Relaxed point defects in TeCa3SeS (P63mc)

Each is one defect in a periodic cell, named by the atoms that it adds and removes. Nearby atoms may have rearranged, and its site needn't be the most stable one. Unless it was free, the lattice is the bulk crystal's, which may come from another functional.

S in place of one Ca atom (Ca41S15Se14Te14, charge -4), relaxed in r2SCAN+rVV10:
84
Lattice="8.418 7.2902 0 10.5225 -3.6451 0 4.209 0 -20.9173" pbc="T T T"
Ca 10.516 -1.205 -18.953
Ca 8.427 2.432 -18.952
Ca 12.626 2.423 -18.955
Ca 16.834 2.431 -18.98
Ca 14.738 -1.278 -18.857
Ca 21.091 2.47 -18.861
Ca 14.675 6.104 -18.863
Se 12.551 -2.377 -17.358
Se 14.754 1.232 -17.371
Se 18.913 1.229 -17.37
Se 6.395 1.252 -17.36
Se 12.614 4.774 -17.366
Se 16.837 4.834 -17.373
Se 10.526 1.223 -17.326
Ca 8.415 -0.062 -15.584
Ca 12.685 0.03 -15.581
Ca 16.793 -0.012 -15.568
Ca 18.953 3.62 -15.569
Ca 10.471 3.7 -15.577
Ca 14.74 3.689 -15.566
S 4.235 -0.024 -14.272
S 10.649 -1.197 -14.028
S 8.375 2.318 -14.026
S 16.828 2.422 -14.003
S 12.551 2.535 -14.027
S 14.725 -0.605 -13.925
S 9.971 5.783 -13.916
S 15.294 5.756 -13.925
Ca 12.895 -2.554 -12.781
Ca 6.098 1.04 -12.759
Ca 12.599 5.135 -12.744
Ca 10.522 1.212 -12.482
Ca 14.679 1.478 -12.388
Ca 8.206 4.68 -12.382
Ca 17.105 4.764 -12.379
Te 8.412 0.012 -10.464
Te 12.62 -0.015 -10.465
Te 10.537 3.643 -10.466
Te 16.73 -0.053 -10.382
Te 4.213 0.004 -10.355
Te 19.039 3.58 -10.38
Te 14.735 3.751 -10.387
Ca 10.524 1.212 -8.565
Ca 12.646 -2.412 -8.539
Ca 6.326 1.185 -8.539
Ca 14.693 1.247 -8.537
Ca 8.405 4.811 -8.537
Ca 12.6 4.864 -8.537
Ca 16.883 4.87 -8.538
Se 6.322 -1.223 -6.779
Se 10.534 -1.208 -6.782
Se 4.211 2.438 -6.781
Se 8.42 2.416 -6.781
Se 12.613 2.432 -6.78
Se 16.835 2.428 -6.788
Se 10.513 6.07 -6.777
Ca 4.21 -0.001 -5.135
Ca 8.42 -0.005 -5.129
Ca 12.63 0 -5.128
Ca 6.311 3.644 -5.132
Ca 10.518 3.644 -5.128
Ca 14.733 3.646 -5.134
Ca 18.939 3.644 -5.135
S 8.421 -2.432 -3.545
S 12.624 -2.432 -3.546
S 6.315 1.214 -3.545
S 10.523 1.213 -3.545
S 14.73 1.219 -3.547
S 8.416 4.862 -3.547
S 12.626 4.86 -3.548
Ca 6.312 -1.215 -1.961
Ca 10.523 -1.217 -1.961
Ca 4.209 2.433 -1.963
Ca 8.418 2.431 -1.961
Ca 12.627 2.433 -1.965
Ca 16.837 2.433 -1.963
Ca 10.52 6.078 -1.962
Te 4.196 -0.007 -0.052
Te 12.612 -0.005 -0.051
Te 14.742 3.638 -0.053
Te 6.314 3.664 -0.051
Te 10.523 3.661 -0.052
Te 8.434 -0.009 -0.048
Te 18.937 3.647 -0.043

S in place of one Ca atom (Ca41S15Se14Te14, charge -3, atomic moments summing to 0.6 μB), relaxed in r2SCAN+rVV10:
84
Lattice="8.418 7.2902 0 10.5225 -3.6451 0 4.209 0 -20.9173" pbc="T T T"
Ca 8.426 2.447 -18.957
Ca 12.621 2.423 -18.962
Ca 16.827 2.439 -18.971
Ca 14.73 -1.268 -18.865
Ca 10.515 -1.203 -18.947
Ca 21.079 2.472 -18.872
Ca 14.673 6.109 -18.878
Se 12.609 4.779 -17.369
Se 12.554 -2.381 -17.322
Se 10.52 1.235 -17.304
Se 14.743 1.236 -17.335
Se 18.911 1.237 -17.337
Se 6.392 1.26 -17.35
Se 16.82 4.855 -17.343
Ca 8.418 -0.01 -15.603
Ca 12.657 0.021 -15.595
Ca 16.789 -0.02 -15.585
Ca 18.927 3.642 -15.588
Ca 10.499 3.728 -15.588
Ca 14.701 3.703 -15.585
S 4.519 -0.271 -14.33
S 10.626 -1.212 -14.012
S 8.38 2.371 -14.017
S 16.806 2.428 -14.009
S 12.565 2.516 -14.019
S 14.698 -0.759 -13.934
S 15.214 5.84 -13.917
S 10.068 5.898 -13.919
Ca 12.906 -2.574 -12.745
Ca 6.155 1.115 -12.659
Ca 12.579 5.013 -12.601
Ca 10.517 1.205 -12.481
Ca 14.686 1.399 -12.404
Ca 8.251 4.747 -12.397
Ca 17.058 4.778 -12.379
Te 8.407 0.014 -10.474
Te 12.612 -0.032 -10.487
Te 10.524 3.637 -10.471
Te 4.214 0.002 -10.382
Te 16.757 -0.045 -10.421
Te 19.032 3.605 -10.412
Te 14.729 3.724 -10.422
Ca 10.525 1.207 -8.553
Ca 12.638 -2.412 -8.526
Ca 6.323 1.201 -8.525
Ca 14.696 1.23 -8.539
Ca 8.403 4.828 -8.532
Ca 12.605 4.857 -8.526
Ca 16.865 4.865 -8.535
Se 6.316 -1.22 -6.8
Se 10.523 -1.21 -6.799
Se 4.209 2.438 -6.796
Se 8.42 2.421 -6.798
Se 12.614 2.431 -6.8
Se 16.83 2.428 -6.807
Se 10.514 6.071 -6.796
Ca 4.206 0 -5.134
Ca 8.415 -0.001 -5.129
Ca 12.625 0.001 -5.13
Ca 6.31 3.646 -5.133
Ca 10.517 3.646 -5.129
Ca 14.729 3.646 -5.135
Ca 18.937 3.644 -5.134
S 8.415 -2.429 -3.555
S 12.624 -2.428 -3.554
S 6.311 1.216 -3.553
S 10.52 1.215 -3.554
S 14.727 1.219 -3.557
S 8.412 4.863 -3.554
S 12.624 4.862 -3.556
Ca 6.307 -1.213 -1.963
Ca 10.521 -1.214 -1.966
Ca 4.206 2.436 -1.964
Ca 8.416 2.431 -1.965
Ca 12.625 2.435 -1.967
Ca 16.831 2.439 -1.966
Ca 10.517 6.081 -1.965
Te 10.514 -3.638 -0.034
Te 4.194 0.001 -0.037
Te 8.426 -0.009 -0.039
Te 12.61 -0.001 -0.037
Te 14.734 3.643 -0.035
Te 6.312 3.666 -0.047
Te 10.521 3.661 -0.042

Se in place of one Ca atom (Ca41S14Se15Te14, charge +2), loosely relaxed in r2SCAN+rVV10:
84
Lattice="8.418 7.2902 0 10.5225 -3.6451 0 4.209 0 -20.9173" pbc="T T T"
Ca 14.703 -1.276 -18.893
Ca 10.595 -1.201 -18.891
Ca 12.673 2.38 -18.894
Ca 16.842 2.513 -18.893
Ca 20.998 2.492 -18.897
Ca 14.668 6.051 -18.904
Ca 8.416 2.422 -18.808
Se 6.312 1.206 -17.277
Se 10.529 1.226 -17.269
Se 14.756 1.2 -17.274
Se 18.927 1.224 -17.279
Se 12.589 4.849 -17.28
Se 16.838 4.9 -17.271
Se 12.628 -2.429 -17.224
Ca 14.729 3.652 -15.556
Ca 4.209 -0.013 -15.528
Ca 8.417 -0.001 -15.531
Ca 12.638 0.011 -15.526
Ca 16.827 0.004 -15.536
Ca 10.52 3.657 -15.534
Ca 18.921 3.658 -15.527
S 10.52 -1.205 -14.001
S 14.731 -1.215 -14.002
S 8.412 2.435 -14.011
S 12.628 2.438 -14.009
S 16.827 2.436 -14.007
S 10.512 6.079 -14.004
S 14.727 6.075 -14.005
Ca 12.622 -2.426 -12.439
Ca 6.312 1.221 -12.44
Ca 10.518 1.225 -12.441
Ca 14.728 1.222 -12.438
Ca 8.41 4.865 -12.439
Ca 12.622 4.866 -12.437
Ca 16.831 4.866 -12.437
Te 4.197 -0.008 -10.469
Te 8.404 -0.008 -10.473
Te 12.61 -0.016 -10.475
Te 16.816 -0.013 -10.47
Te 10.508 3.634 -10.473
Te 14.718 3.632 -10.47
Te 18.925 3.635 -10.471
Ca 12.626 -2.428 -8.466
Ca 6.31 1.228 -8.465
Ca 10.515 1.219 -8.468
Ca 14.716 1.217 -8.464
Ca 8.412 4.869 -8.469
Ca 12.623 4.863 -8.467
Ca 16.831 4.868 -8.466
Se 6.294 -1.196 -6.841
Se 10.535 -1.209 -6.841
Se 4.202 2.432 -6.818
Se 12.605 2.419 -6.829
Se 16.824 2.418 -6.838
Se 8.406 2.452 -6.831
Se 10.533 6.076 -6.834
Ca 8.429 0.008 -5.194
Ca 18.937 3.634 -5.189
Ca 10.515 3.654 -5.173
Ca 14.709 3.663 -5.195
Ca 12.678 -0.032 -5.06
Ca 4.204 0.07 -5.06
Ca 6.247 3.618 -5.062
S 12.514 -2.498 -3.578
S 8.414 -2.425 -3.592
S 6.43 1.16 -3.586
S 10.553 1.213 -3.558
S 14.717 1.359 -3.585
S 8.385 4.836 -3.555
S 12.608 4.902 -3.557
Ca 10.513 -1.279 -2.109
Ca 6.377 -1.18 -2.111
Ca 8.443 2.368 -2.108
Ca 12.653 2.502 -2.117
Ca 16.776 2.482 -2.115
Ca 10.455 6.083 -2.103
Se 4.197 2.458 -0.815
Te 6.423 3.723 -0.053
Te 4.229 -0.189 -0.044
Te 8.486 -0.001 -0.002
Te 12.498 0.096 -0.049
Te 10.49 3.637 -0.015
Te 14.682 3.698 -0.007
Te 8.382 7.241 -0.008

Se in place of one Ca atom (Ca41S14Se15Te14, charge -2), relaxed in r2SCAN+rVV10:
84
Lattice="8.418 7.2902 0 10.5225 -3.6451 0 4.209 0 -20.9173" pbc="T T T"
Te 8.394 0.015 -20.9
Te 12.642 -0.034 -20.879
Te 18.913 3.637 -20.888
Te 23.089 3.622 -20.914
Te 14.667 3.652 -20.86
Te 16.757 -0.026 -20.75
Te 10.563 3.602 -20.781
Ca 10.476 -1.219 -18.979
Ca 8.426 2.397 -19.004
Ca 21.034 2.386 -18.96
Ca 14.731 6.093 -18.974
Ca 14.687 -1.279 -18.918
Ca 12.618 2.406 -18.915
Ca 16.817 2.434 -18.931
Se 12.601 -2.459 -17.228
Se 6.307 1.194 -17.224
Se 10.512 1.183 -17.218
Se 14.725 1.188 -17.219
Se 18.932 1.197 -17.226
Se 16.823 4.846 -17.22
Se 12.638 4.854 -17.21
Ca 4.209 -0.019 -15.563
Ca 8.411 -0.016 -15.562
Ca 12.619 -0.023 -15.563
Ca 16.84 -0.021 -15.573
Ca 10.519 3.627 -15.576
Ca 14.728 3.627 -15.561
Ca 18.933 3.619 -15.566
S 10.522 -1.237 -13.97
S 14.734 -1.23 -13.972
S 8.42 2.414 -13.973
S 12.628 2.412 -13.969
S 16.837 2.411 -13.969
S 10.526 6.054 -13.973
S 14.734 6.058 -13.965
Ca 12.636 -2.449 -12.418
Ca 6.319 1.2 -12.415
Ca 10.532 1.195 -12.416
Ca 14.738 1.204 -12.411
Ca 8.423 4.844 -12.414
Ca 12.635 4.843 -12.409
Ca 16.836 4.841 -12.409
Te 4.216 -0.013 -10.466
Te 8.437 -0.005 -10.473
Te 12.651 -0.024 -10.459
Te 6.316 3.64 -10.465
Te 10.534 3.622 -10.474
Te 14.737 3.627 -10.453
Te 18.959 3.638 -10.473
Ca 12.64 -2.455 -8.452
Ca 6.324 1.222 -8.509
Ca 10.573 1.184 -8.479
Ca 12.625 4.846 -8.48
Ca 8.444 4.856 -8.502
Ca 16.864 4.867 -8.494
Ca 14.731 1.206 -8.441
Se 6.314 -1.161 -6.886
Se 8.483 2.401 -6.892
Se 16.867 2.429 -6.906
Se 10.557 -1.226 -6.822
Se 4.227 2.394 -6.828
Se 12.624 2.431 -6.814
Se 10.534 6.045 -6.828
Ca 14.737 3.832 -5.192
Ca 8.47 -0.033 -5.103
Ca 6.446 3.484 -5.146
Ca 10.527 3.631 -5.097
Ca 18.873 3.581 -5.108
Ca 4.185 0.064 -5.006
Ca 12.741 -0.043 -4.902
S 15.067 1.419 -4.109
S 12.448 -2.595 -3.634
S 6.44 1.112 -3.62
S 8.406 -2.435 -3.514
S 10.496 1.235 -3.52
S 8.419 4.787 -3.52
S 12.615 4.874 -3.53
Se 14.11 0.3 -2.228
Ca 10.6 -1.243 -1.971
Ca 16.69 2.256 -1.96
Ca 6.299 -1.163 -1.946
Ca 8.319 2.388 -1.936
Ca 12.494 2.513 -1.888
Ca 10.5 6.125 -1.95

Se in place of one Ca atom (Ca41S14Se15Te14, charge -4), relaxed in r2SCAN+rVV10:
84
Lattice="8.418 7.2902 0 10.5225 -3.6451 0 4.209 0 -20.9173" pbc="T T T"
Ca 10.495 -1.183 -18.952
Ca 12.623 2.406 -18.956
Ca 16.832 2.44 -18.963
Ca 8.447 2.457 -18.953
Ca 14.734 -1.261 -18.866
Ca 21.082 2.477 -18.871
Ca 14.676 6.108 -18.873
Se 12.532 -2.36 -17.391
Se 14.751 1.239 -17.351
Se 18.915 1.239 -17.351
Se 6.409 1.27 -17.401
Se 12.611 4.763 -17.415
Se 16.828 4.847 -17.357
Se 10.52 1.232 -17.305
Ca 8.38 -0.053 -15.574
Ca 12.689 0.015 -15.577
Ca 16.78 -0.03 -15.561
Ca 18.968 3.622 -15.561
Ca 10.497 3.743 -15.57
Ca 14.717 3.73 -15.553
Se 4.248 -0.053 -14.536
S 10.656 -1.205 -14.022
S 8.371 2.322 -14.016
S 16.82 2.413 -14.007
S 12.557 2.54 -14.023
S 14.721 -0.618 -13.88
S 15.323 5.747 -13.848
S 9.953 5.792 -13.847
Ca 12.898 -2.562 -12.792
Ca 6.111 1.027 -12.756
Ca 12.605 5.119 -12.724
Ca 10.524 1.204 -12.487
Ca 14.682 1.487 -12.375
Ca 8.176 4.659 -12.364
Ca 17.15 4.733 -12.356
Te 8.421 0.002 -10.456
Te 12.616 -0.022 -10.461
Te 10.536 3.629 -10.461
Te 16.729 -0.065 -10.371
Te 4.214 -0.006 -10.386
Te 19.049 3.562 -10.355
Te 14.739 3.749 -10.375
Ca 10.526 1.204 -8.555
Ca 12.655 -2.417 -8.534
Ca 6.325 1.174 -8.534
Ca 14.694 1.239 -8.528
Ca 8.402 4.799 -8.524
Ca 12.599 4.862 -8.537
Ca 16.885 4.86 -8.528
Se 6.32 -1.227 -6.778
Se 10.534 -1.213 -6.779
Se 4.21 2.431 -6.776
Se 8.422 2.41 -6.777
Se 12.613 2.434 -6.781
Se 16.835 2.425 -6.781
Se 10.517 6.067 -6.778
Ca 4.208 -0.003 -5.134
Ca 8.42 -0.005 -5.129
Ca 12.628 0.001 -5.131
Ca 6.311 3.642 -5.136
Ca 10.518 3.646 -5.129
Ca 14.732 3.643 -5.134
Ca 18.943 3.64 -5.135
S 8.419 -2.428 -3.553
S 12.624 -2.427 -3.551
S 6.313 1.217 -3.551
S 10.523 1.217 -3.551
S 14.73 1.218 -3.554
S 8.412 4.861 -3.55
S 12.628 4.861 -3.552
Ca 6.309 -1.21 -1.965
Ca 10.524 -1.207 -1.965
Ca 4.207 2.441 -1.966
Ca 8.42 2.434 -1.965
Ca 12.627 2.437 -1.968
Ca 16.831 2.442 -1.966
Ca 10.519 6.081 -1.969
Te 4.192 0.009 -0.055
Te 8.425 -0.003 -0.057
Te 6.32 3.667 -0.061
Te 10.524 3.661 -0.054
Te 10.521 -3.634 -0.049
Te 12.618 0.006 -0.049
Te 14.734 3.647 -0.049

Se in place of one Ca atom (Ca41S14Se15Te14, charge +1, atomic moments summing to 0.6 μB), relaxed in r2SCAN+rVV10:
84
Lattice="8.418 7.2902 0 10.5225 -3.6451 0 4.209 0 -20.9173" pbc="T T T"
Ca 14.696 -1.269 -18.895
Ca 10.59 -1.214 -18.895
Ca 12.672 2.376 -18.891
Ca 16.839 2.514 -18.895
Ca 21.01 2.491 -18.9
Ca 14.663 6.052 -18.906
Ca 8.416 2.42 -18.791
Se 6.305 1.206 -17.269
Se 10.53 1.216 -17.26
Se 14.756 1.199 -17.266
Se 18.928 1.225 -17.275
Se 12.591 4.846 -17.271
Se 16.833 4.899 -17.264
Se 12.626 -2.429 -17.221
Ca 4.204 -0.016 -15.519
Ca 8.413 -0.004 -15.518
Ca 12.639 0.008 -15.514
Ca 16.827 0.004 -15.523
Ca 14.726 3.648 -15.543
Ca 10.52 3.655 -15.522
Ca 18.922 3.655 -15.519
S 10.519 -1.208 -13.991
S 14.731 -1.218 -13.992
S 8.411 2.434 -14.003
S 12.625 2.435 -13.997
S 16.827 2.436 -13.997
S 10.511 6.077 -13.993
S 14.725 6.072 -13.995
Ca 12.622 -2.429 -12.401
Ca 6.311 1.218 -12.404
Ca 10.515 1.222 -12.406
Ca 14.727 1.219 -12.404
Ca 8.408 4.862 -12.405
Ca 12.621 4.861 -12.402
Ca 16.828 4.863 -12.4
Te 4.206 -0.001 -10.47
Te 8.411 0.004 -10.47
Te 12.617 0 -10.474
Te 16.824 0.005 -10.468
Te 10.512 3.646 -10.472
Te 14.722 3.642 -10.467
Te 18.933 3.645 -10.471
Ca 12.627 -2.43 -8.502
Ca 6.308 1.227 -8.501
Ca 10.516 1.219 -8.503
Ca 14.715 1.216 -8.498
Ca 8.413 4.867 -8.504
Ca 12.621 4.862 -8.503
Ca 16.831 4.864 -8.505
Se 6.296 -1.198 -6.851
Se 10.534 -1.209 -6.85
Se 4.203 2.433 -6.827
Se 12.606 2.421 -6.84
Se 16.825 2.418 -6.85
Se 8.406 2.452 -6.843
Se 10.535 6.075 -6.843
Ca 8.427 0.011 -5.205
Ca 18.937 3.632 -5.2
Ca 10.514 3.651 -5.186
Ca 14.711 3.658 -5.204
Ca 12.682 -0.031 -5.076
Ca 4.202 0.072 -5.075
Ca 6.248 3.617 -5.076
S 12.509 -2.496 -3.594
S 8.414 -2.424 -3.603
S 6.427 1.155 -3.6
S 10.557 1.212 -3.571
S 14.72 1.359 -3.596
S 8.387 4.834 -3.566
S 12.605 4.903 -3.568
Ca 10.512 -1.277 -2.111
Ca 6.373 -1.184 -2.112
Ca 8.441 2.361 -2.119
Ca 12.656 2.502 -2.12
Ca 16.781 2.48 -2.116
Ca 10.451 6.089 -2.104
Se 4.196 2.464 -0.746
Te 6.463 3.728 -0.053
Te 4.224 -0.202 -0.041
Te 8.468 -0.002 -0.01
Te 12.472 0.113 -0.047
Te 10.48 3.642 -0.022
Te 14.693 3.68 -0.011
Te 8.391 7.264 -0.011

Se in place of one Ca atom (Ca41S14Se15Te14, charge -1, atomic moments summing to 0.6 μB), loosely relaxed in r2SCAN+rVV10:
84
Lattice="8.418 7.2902 0 10.5225 -3.6451 0 4.209 0 -20.9173" pbc="T T T"
Te 12.641 -0.025 -20.884
Te 8.409 0.063 -20.914
Te 10.577 3.612 -20.862
Te 18.904 3.641 -20.888
Te 23.088 3.605 -20.906
Te 14.619 3.683 -20.87
Te 16.757 -0.022 -20.751
Ca 10.471 -1.212 -18.962
Ca 14.674 -1.275 -18.897
Ca 8.396 2.402 -18.946
Ca 12.618 2.366 -18.88
Ca 16.799 2.435 -18.906
Ca 21.006 2.413 -18.926
Ca 14.731 6.103 -18.941
Se 12.589 -2.452 -17.229
Se 6.296 1.201 -17.221
Se 10.503 1.193 -17.221
Se 14.717 1.187 -17.215
Se 18.925 1.199 -17.233
Se 12.616 4.845 -17.24
Se 16.815 4.852 -17.226
Ca 4.197 -0.023 -15.545
Ca 8.405 -0.016 -15.54
Ca 12.611 -0.023 -15.538
Ca 16.832 -0.017 -15.543
Ca 10.513 3.632 -15.549
Ca 14.72 3.632 -15.544
Ca 18.924 3.624 -15.545
S 10.517 -1.235 -13.969
S 14.727 -1.232 -13.972
S 8.416 2.414 -13.971
S 12.624 2.412 -13.972
S 16.831 2.413 -13.97
S 10.52 6.057 -13.972
S 14.727 6.058 -13.967
Ca 12.632 -2.449 -12.405
Ca 6.316 1.201 -12.404
Ca 10.532 1.196 -12.403
Ca 14.734 1.203 -12.4
Ca 8.421 4.843 -12.403
Ca 12.631 4.84 -12.4
Ca 16.835 4.84 -12.397
Te 4.217 -0.015 -10.463
Te 8.436 -0.009 -10.468
Te 12.652 -0.027 -10.455
Te 6.317 3.639 -10.459
Te 10.53 3.623 -10.466
Te 18.958 3.631 -10.466
Te 14.738 3.626 -10.447
Ca 12.644 -2.46 -8.465
Ca 6.33 1.22 -8.515
Ca 10.576 1.18 -8.489
Ca 14.735 1.201 -8.45
Ca 12.626 4.844 -8.488
Ca 8.443 4.852 -8.5
Ca 16.866 4.86 -8.499
Se 6.318 -1.162 -6.885
Se 8.493 2.394 -6.884
Se 16.859 2.424 -6.889
Se 10.565 -1.231 -6.822
Se 4.231 2.388 -6.828
Se 12.629 2.424 -6.815
Se 10.54 6.043 -6.824
Ca 6.45 3.482 -5.169
Ca 14.729 3.832 -5.213
Ca 8.477 -0.041 -5.13
Ca 10.543 3.628 -5.117
Ca 18.888 3.583 -5.129
Ca 4.191 0.057 -5.025
Ca 12.744 -0.061 -4.949
S 15.053 1.411 -4.116
S 12.457 -2.58 -3.626
S 6.454 1.107 -3.625
S 8.404 -2.437 -3.518
S 10.536 1.211 -3.517
S 8.425 4.784 -3.525
S 12.62 4.866 -3.517
Se 14.237 0.316 -2.203
Ca 10.588 -1.258 -1.983
Ca 6.303 -1.167 -1.964
Ca 16.701 2.315 -2.018
Ca 8.357 2.354 -2.004
Ca 10.5 6.128 -1.984
Ca 12.497 2.493 -1.883

Se in place of one Ca atom (Ca41S14Se15Te14, charge -3, atomic moments summing to 0.6 μB), relaxed in r2SCAN+rVV10:
84
Lattice="8.418 7.2902 0 10.5225 -3.6451 0 4.209 0 -20.9173" pbc="T T T"
Ca 12.628 2.404 -18.977
Ca 16.825 2.444 -18.965
Ca 8.437 2.458 -18.958
Ca 14.733 -1.258 -18.862
Ca 10.512 -1.194 -18.945
Ca 21.074 2.478 -18.883
Ca 14.675 6.117 -18.885
Se 6.404 1.274 -17.361
Se 12.603 4.758 -17.431
Se 12.55 -2.375 -17.331
Se 10.53 1.248 -17.3
Se 18.917 1.245 -17.334
Se 14.744 1.251 -17.324
Se 16.813 4.867 -17.341
Ca 8.436 0.007 -15.607
Ca 12.668 0.02 -15.594
Ca 16.792 -0.008 -15.585
Ca 18.915 3.654 -15.588
Ca 10.525 3.767 -15.579
Ca 14.672 3.765 -15.565
Se 4.424 -0.388 -14.518
S 10.641 -1.204 -14.008
S 8.38 2.38 -14.014
S 16.792 2.434 -14.008
S 12.57 2.513 -14.008
S 14.711 -0.777 -13.922
S 10.021 5.916 -13.889
S 15.286 5.873 -13.882
Ca 12.873 -2.558 -12.723
Ca 6.147 1.091 -12.683
Ca 10.511 1.206 -12.48
Ca 12.577 4.97 -12.542
Ca 14.693 1.391 -12.402
Ca 8.227 4.737 -12.387
Ca 17.089 4.766 -12.364
Te 8.407 0.011 -10.467
Te 12.611 -0.032 -10.482
Te 10.514 3.632 -10.459
Te 16.752 -0.056 -10.414
Te 4.217 -0.002 -10.395
Te 19.036 3.592 -10.388
Te 14.736 3.715 -10.414
Ca 12.647 -2.415 -8.525
Ca 6.323 1.193 -8.527
Ca 10.525 1.201 -8.547
Ca 14.697 1.224 -8.535
Ca 8.398 4.821 -8.522
Ca 12.606 4.857 -8.524
Ca 16.868 4.865 -8.529
Se 6.315 -1.221 -6.802
Se 10.527 -1.212 -6.797
Se 4.212 2.434 -6.795
Se 8.418 2.417 -6.797
Se 12.616 2.43 -6.799
Se 16.829 2.426 -6.804
Se 10.517 6.07 -6.797
Ca 4.207 -0.001 -5.131
Ca 8.415 -0.004 -5.127
Ca 12.627 -0.001 -5.128
Ca 6.311 3.644 -5.13
Ca 10.516 3.646 -5.129
Ca 14.73 3.648 -5.134
Ca 18.94 3.642 -5.133
S 8.417 -2.43 -3.555
S 12.624 -2.429 -3.553
S 6.311 1.215 -3.554
S 10.522 1.216 -3.557
S 14.727 1.221 -3.559
S 8.413 4.864 -3.554
S 12.625 4.86 -3.557
Ca 6.307 -1.213 -1.965
Ca 10.524 -1.21 -1.965
Ca 4.206 2.439 -1.964
Ca 8.418 2.432 -1.966
Ca 12.626 2.434 -1.965
Ca 16.83 2.44 -1.963
Ca 10.518 6.081 -1.964
Te 6.314 3.665 -0.052
Te 10.516 -3.631 -0.039
Te 4.196 0.004 -0.038
Te 8.426 -0.012 -0.045
Te 12.613 0.002 -0.036
Te 14.732 3.649 -0.035
Te 10.524 3.662 -0.047

Te in place of one Ca atom (Ca41S14Se14Te15, charge -4), relaxed in r2SCAN+rVV10:
84
Lattice="8.418 7.2902 0 10.5225 -3.6451 0 4.209 0 -20.9173" pbc="T T T"
Te 14.713 -3.635 -20.87
Te 12.636 -0.025 -20.869
Te 18.957 3.668 -20.868
Te 8.417 -0.082 -20.719
Te 16.766 0.048 -20.734
Te 10.589 3.681 -20.747
Ca 8.418 2.434 -19.05
Ca 12.649 2.438 -18.969
Ca 16.811 2.456 -18.965
Ca 14.722 6.049 -18.957
Ca 10.52 -1.225 -18.935
Ca 14.729 -1.206 -18.936
Ca 21.053 2.428 -18.947
Se 12.627 -2.435 -17.197
Se 6.307 1.208 -17.208
Se 10.531 1.212 -17.21
Se 14.713 1.229 -17.181
Se 18.936 1.223 -17.21
Se 16.829 4.836 -17.176
Se 12.645 4.863 -17.182
Ca 4.218 -0.002 -15.564
Ca 8.417 0 -15.586
Ca 12.616 0.005 -15.564
Ca 16.839 -0.002 -15.585
Ca 10.519 3.64 -15.587
Ca 18.936 3.632 -15.562
Ca 14.729 3.642 -15.547
S 6.319 -1.212 -13.96
S 10.519 -1.22 -13.969
S 14.731 -1.215 -13.972
S 8.419 2.427 -13.979
S 12.619 2.428 -13.959
S 16.837 2.418 -13.96
S 10.522 6.068 -13.971
Ca 12.63 -2.44 -12.417
Ca 6.316 1.218 -12.417
Ca 10.523 1.212 -12.414
Ca 14.727 1.208 -12.412
Ca 8.415 4.847 -12.412
Ca 12.622 4.859 -12.413
Ca 16.836 4.856 -12.41
Te 4.226 0 -10.483
Te 8.422 0.012 -10.49
Te 12.619 -0.02 -10.484
Te 16.825 0.005 -10.48
Te 10.522 3.64 -10.483
Te 14.716 3.639 -10.492
Te 18.952 3.629 -10.491
Ca 12.666 -2.482 -8.462
Ca 10.539 1.215 -8.453
Ca 14.667 1.202 -8.466
Ca 6.34 1.268 -8.459
Ca 8.411 4.842 -8.453
Ca 12.619 4.866 -8.453
Ca 16.835 4.856 -8.506
Se 10.595 -1.281 -6.957
Se 6.328 -1.127 -6.942
Se 4.213 2.429 -6.88
Se 16.739 2.389 -6.949
Se 8.45 2.434 -6.842
Se 12.608 2.445 -6.839
Se 10.517 6.041 -6.845
Ca 8.701 -0.118 -5.199
Ca 18.698 3.459 -5.204
Ca 14.705 3.924 -5.195
Ca 10.526 3.645 -5.059
Ca 12.851 -0.102 -4.811
Ca 4.189 0.225 -4.835
Ca 6.129 3.496 -4.817
S 12.093 -2.707 -3.787
S 6.836 0.903 -3.764
S 14.736 1.797 -3.742
S 8.416 -2.436 -3.519
S 10.635 1.222 -3.515
S 8.368 4.767 -3.521
S 12.575 4.953 -3.512
Te 4.21 2.393 -2.658
Ca 10.634 -1.238 -1.988
Ca 6.273 -1.099 -1.986
Ca 8.314 2.378 -1.973
Ca 12.725 2.371 -1.967
Ca 16.765 2.364 -1.983
Ca 10.55 6.227 -1.976
Te 10.519 3.657 -0.029
